Relaxed structures from a DFT study of the aqueous equilibrium [Ti(OH)4(H2O)2] + C7H6O2 ⇌ [Ti(C7H5O2)(OH)3(H2O)2] + H2O; ligand, in any protonation state: benzoate

They can include metastable forms and fragments. Learned potentials proposed many of the starting structures.

A dissolved species (7 C, 12 H, 7 O and 1 Ti atoms, singlet), relaxed in B3LYP-D4 in a continuum of water:
27
pbc="F F F"
Ti 0.286 -2.482 -1.115
O 0.004 -0.777 -0.073
C -0.705 0.298 -0.081
C -0.331 1.351 0.912
C 0.78 1.175 1.753
C 1.123 2.164 2.677
C 0.358 3.333 2.769
C -0.751 3.512 1.933
C -1.095 2.526 1.007
O -1.663 0.473 -0.866
H 1.373 0.263 1.678
H 1.989 2.023 3.328
H 0.626 4.106 3.494
H -1.349 4.423 2.004
H -1.958 2.661 0.354
O 0.279 -3.735 -2.443
O -0.415 -3.5 0.244
O 0.827 -0.947 -2.774
O -1.686 -1.917 -1.899
O 2.093 -2.476 -0.733
H -1.801 -1.992 -2.859
H -0.072 -3.67 -3.344
H 2.445 -1.914 -0.026
H 1.662 -0.492 -2.577
H -0.345 -3.209 1.168
H 0.172 -0.238 -2.882
H -1.845 -0.958 -1.648

A dissolved species (7 C, 10 H, 6 O and 1 Ti atoms, singlet), relaxed in B3LYP-D4 in a continuum of water:
24
pbc="F F F"
Ti -1.034 -2.461 -0.744
O -0.663 -0.429 -1.226
C 0.051 -0.25 -0.18
C 0.7 1.045 0.103
C 0.557 2.115 -0.797
C 1.173 3.336 -0.526
C 1.931 3.494 0.641
C 2.075 2.43 1.539
C 1.461 1.206 1.273
O 0.165 -1.25 0.599
H -0.035 1.983 -1.704
H 1.063 4.168 -1.225
H 2.413 4.452 0.851
H 2.666 2.556 2.449
H 1.568 0.371 1.967
O -1.112 -3.772 0.526
O -2.381 -2.762 -1.947
O -2.685 -1.468 0.458
O 0.383 -3.015 -1.757
H 1.098 -3.564 -1.399
H -2.476 -1.332 1.397
H -0.629 -3.744 1.368
H -2.984 -0.603 0.133
H -3.305 -2.504 -1.798

A dissolved species (7 C, 10 H, 6 O and 1 Ti atoms, singlet), relaxed in B3LYP-D4 in a continuum of water:
24
pbc="F F F"
Ti -0.527 2.826 -1.324
O 0.062 0.872 -0.436
C -0.549 -0.054 0.133
C 0.159 -1.249 0.639
C 1.553 -1.334 0.491
C 2.236 -2.454 0.963
C 1.532 -3.493 1.585
C 0.142 -3.411 1.734
C -0.546 -2.293 1.263
O -1.843 -0.016 0.31
H 2.094 -0.521 0.005
H 3.321 -2.52 0.848
H 2.068 -4.371 1.953
H -0.406 -4.222 2.219
H -1.629 -2.227 1.378
O 0.192 2.067 -2.845
O -1.082 4.4 -2.045
O 0.604 3.506 -0.051
O -2.237 2.211 -0.776
H 1.194 2.937 0.469
H 0.613 1.196 -2.769
H -1.726 4.537 -2.758
H -3.037 2.745 -0.893
H -2.188 0.868 -0.092

A dissolved species (7 C, 8 H, 5 O and 1 Ti atoms, singlet), relaxed in B3LYP-D4 in a continuum of water:
21
pbc="F F F"
Ti 2.657 -0.756 -1.311
O 0.984 0.563 -1.166
C 0.489 -0.141 -0.227
C -0.787 0.188 0.426
C -1.276 -0.628 1.461
C -2.488 -0.313 2.075
C -3.212 0.811 1.659
C -2.726 1.624 0.627
C -1.515 1.317 0.01
O 1.182 -1.167 0.11
H -0.704 -1.501 1.778
H -2.871 -0.945 2.88
H -4.161 1.055 2.142
H -3.295 2.5 0.306
H -1.127 1.944 -0.795
O 2.38 -1.021 -3.084
O 3.497 -2.273 -0.792
O 3.867 0.545 -0.957
H 3.794 1.434 -1.346
H 3.234 -2.935 -0.134
H 2.076 -0.301 -3.664

A dissolved species with 12 outer waters (7 C, 34 H, 18 O and 1 Ti atoms, singlet), relaxed in B3LYP-D4 in a continuum of water:
60
pbc="F F F"
Ti 0.17 -1.456 0.045
O 0.679 0.343 -1.165
C 1.578 0.686 -0.335
C 2.381 1.915 -0.501
C 2.243 2.701 -1.658
C 3.002 3.862 -1.803
C 3.897 4.245 -0.797
C 4.038 3.463 0.356
C 3.285 2.298 0.505
O 1.753 -0.084 0.67
H 1.547 2.398 -2.44
H 2.897 4.472 -2.703
H 4.489 5.156 -0.912
H 4.738 3.762 1.14
H 3.39 1.683 1.399
O 0.118 -2.411 1.612
O -1.325 -1.801 -0.933
O -1.007 0.014 1.158
O 1.404 -2.438 -0.846
H 2.304 -2.613 -0.461
H -0.549 0.408 1.928
H -0.64 -2.33 2.251
H -1.524 0.73 0.706
H -2.234 -1.415 -0.783
O -4.171 -2.219 1.72
H -4.977 -1.908 2.159
H -4.081 -1.655 0.913
O 0.896 0.771 3.118
H 1.003 1.717 3.297
H 1.404 0.604 2.292
O 2.512 -2.965 2.805
H 1.618 -2.8 2.413
H 2.627 -2.233 3.452
O -1.966 -2.266 3.337
H -1.922 -1.419 3.805
H -2.778 -2.204 2.772
O -2.544 0.124 -4.166
H -2.539 0.335 -5.112
H -1.965 -0.68 -4.065
O -3.744 -0.721 -0.525
H -3.487 0.217 -0.374
H -4.236 -0.73 -1.385
O 3.783 -2.872 0.403
H 3.419 -2.861 1.328
H 4.323 -2.07 0.336
O -1.236 1.902 -2.473
H -1.693 1.305 -3.11
H -0.487 1.375 -2.122
O -4.889 -0.722 -3.003
H -5.581 -0.054 -3.121
H -4.107 -0.376 -3.5
O -2.576 1.742 -0.171
H -2.132 1.919 -1.048
H -2.879 2.594 0.175
O 2.59 -0.845 4.639
H 1.99 -0.214 4.176
H 3.441 -0.385 4.693
O -1.044 -2.058 -3.627
H -1.103 -2.005 -2.639
H -0.103 -1.932 -3.826

A dissolved species with 12 outer waters (7 C, 34 H, 18 O and 1 Ti atoms, singlet), relaxed in B3LYP-D4 in a continuum of water:
60
pbc="F F F"
Ti -0.334 -1.783 -0.754
O 0.129 0.253 -1.395
C 0.999 0.408 -0.477
C 1.728 1.68 -0.302
C 1.592 2.708 -1.251
C 2.277 3.91 -1.076
C 3.095 4.093 0.046
C 3.231 3.072 0.994
C 2.552 1.866 0.821
O 1.192 -0.586 0.293
H 0.955 2.56 -2.124
H 2.175 4.708 -1.815
H 3.63 5.037 0.182
H 3.868 3.217 1.87
H 2.651 1.067 1.557
O -0.314 -3.117 0.558
O -1.802 -2.014 -1.784
O -1.602 -0.697 0.603
O 0.951 -2.446 -1.853
H 1.904 -2.653 -1.632
H -1.181 -0.231 1.373
H -1.117 -3.179 1.1
H -2.225 -0.045 0.176
H -2.759 -1.869 -1.541
O -2.833 1.824 3.504
H -1.993 1.357 3.276
H -3.431 1.128 3.815
O 0.945 -1.18 4.107
H 0.485 -1.501 4.897
H 1.15 -1.99 3.577
O -3.755 2.972 1.187
H -3.464 2.57 2.044
H -4.681 3.223 1.325
O -1.714 -0.742 -4.288
H -1.827 -1.251 -3.454
H -0.742 -0.795 -4.431
O -1.807 1.64 -2.803
H -1.014 1.372 -2.292
H -1.899 0.889 -3.434
O 3.513 -1.797 1.2
H 2.808 -1.177 0.916
H 3.004 -2.443 1.739
O 1.579 -3.307 2.491
H 1.605 -4.211 2.837
H 0.904 -3.309 1.762
O -4.369 -1.461 -1.23
H -4.167 -0.538 -0.94
H -4.7 -1.91 -0.437
O 1.082 -1.094 -4.291
H 1.067 -1.57 -3.428
H 1.51 -0.247 -4.093
O 3.487 -3.035 -1.232
H 3.602 -2.597 -0.348
H 4.121 -2.595 -1.818
O -3.324 0.964 -0.602
H -3.526 1.735 -0.016
H -2.862 1.306 -1.407
O -0.507 0.604 2.696
H 0.023 -0.046 3.234
H 0.136 1.249 2.365

A dissolved species with 12 outer waters (7 C, 36 H, 19 O and 1 Ti atoms, singlet), relaxed in B3LYP-D4 in a continuum of water:
63
pbc="F F F"
Ti 0.455 -0.913 0.643
O -0.253 0.879 1.454
C -1.143 1.767 1.263
C -1.293 2.828 2.305
C -0.482 2.817 3.452
C -0.622 3.813 4.418
C -1.573 4.826 4.248
C -2.385 4.841 3.108
C -2.246 3.846 2.139
O -1.887 1.79 0.238
H 0.255 2.024 3.581
H 0.012 3.801 5.309
H -1.682 5.606 5.006
H -3.128 5.631 2.974
H -2.875 3.853 1.248
O 1.072 -2.279 -0.433
O -0.625 -1.94 1.691
O 1.412 0.509 -0.872
O -1.144 -0.58 -0.707
O 1.955 -0.697 1.69
H -1.077 -0.811 -1.675
H 1.877 -2.266 -0.999
H 2.261 0.191 2.002
H 2.307 0.863 -0.641
H -1.317 -2.503 1.261
H 0.869 1.29 -1.154
H -1.544 0.317 -0.589
O -2.46 -3.496 0.315
H -3.142 -2.891 -0.077
H -2.958 -4.16 0.814
O 1.856 -4.945 -2.719
H 1.799 -5.176 -3.658
H 0.935 -4.73 -2.454
O 3.95 1.275 -0.224
H 4.531 1.701 -0.871
H 4.253 0.332 -0.142
O -4.259 -1.81 -0.844
H -4.289 -0.935 -0.382
H -3.898 -1.615 -1.722
O -0.933 -1.469 -3.208
H -0.865 -2.392 -2.873
H -0.008 -1.207 -3.417
O -0.09 2.595 -1.748
H -0.874 2.431 -1.183
H -0.385 2.4 -2.651
O 1.724 -0.61 -3.377
H 1.65 -0.152 -2.504
H 2.025 0.064 -4.005
O -4.371 0.569 0.527
H -5.07 1.164 0.217
H -3.537 1.078 0.424
O 2.947 1.803 2.299
H 3.367 1.821 1.409
H 2.214 2.435 2.246
O -0.574 -3.862 -1.791
H -1.332 -3.987 -1.183
H 0.037 -3.287 -1.253
O 4.259 -1.381 0.225
H 3.444 -1.279 0.769
H 3.963 -1.853 -0.581
O 3.234 -2.578 -2.16
H 2.825 -3.441 -2.408
H 2.833 -1.916 -2.767

A dissolved species with 12 outer waters (7 C, 36 H, 19 O and 1 Ti atoms, singlet), relaxed in B3LYP-D4 in a continuum of water:
63
pbc="F F F"
Ti 1.054 -0.639 0.461
O 0.749 0.999 1.636
C -0.003 2.04 1.711
C 0.153 2.89 2.933
C 1.107 2.566 3.912
C 1.242 3.363 5.05
C 0.426 4.487 5.22
C -0.527 4.814 4.247
C -0.663 4.019 3.108
O -0.832 2.348 0.826
H 1.741 1.689 3.775
H 1.986 3.107 5.808
H 0.531 5.109 6.112
H -1.166 5.69 4.379
H -1.405 4.269 2.348
O 1.296 -1.775 -0.943
O 0.078 -1.677 1.606
O 1.861 0.932 -0.917
O -0.755 0.088 -0.485
O 2.777 -0.83 1.205
H -0.751 0.096 -1.491
H 1.524 -1.537 -1.879
H 2.961 -0.389 2.049
H 2.839 0.937 -1.098
H -0.576 -1.257 2.226
H 1.626 1.843 -0.686
H -0.895 1.024 -0.163
O 4.484 0.834 -1.538
H 5.064 1.551 -1.24
H 4.79 0.011 -1.066
O 5.007 -1.401 -0.15
H 4.855 -2.204 -0.672
H 4.176 -1.274 0.386
O 1.718 -1.152 -3.55
H 2.503 -0.601 -3.813
H 1.717 -1.917 -4.145
O -1.928 -0.512 3.044
H -2.529 -0.612 2.267
H -2.3 -1.088 3.728
O -0.771 0.014 -3.126
H -1.372 -0.748 -3.297
H 0.122 -0.332 -3.354
O -2.315 -2.274 -3.382
H -2.188 -2.71 -4.238
H -1.757 -2.793 -2.734
O -5.344 -0.253 -0.819
H -5.24 -0.883 -1.578
H -5.305 0.63 -1.215
O -1.973 -3.451 0.864
H -2.571 -2.679 0.739
H -1.16 -3.014 1.197
O -4.988 -2.072 -2.823
H -5.297 -2.944 -2.534
H -4.022 -2.189 -3.003
O -3.117 -0.936 0.615
H -2.341 -0.583 0.126
H -3.918 -0.635 0.121
O -0.768 -3.562 -1.616
H -0.024 -2.956 -1.395
H -1.272 -3.617 -0.768
O 3.879 0.354 -4.156
H 4.174 0.602 -3.246
H 3.634 1.19 -4.58
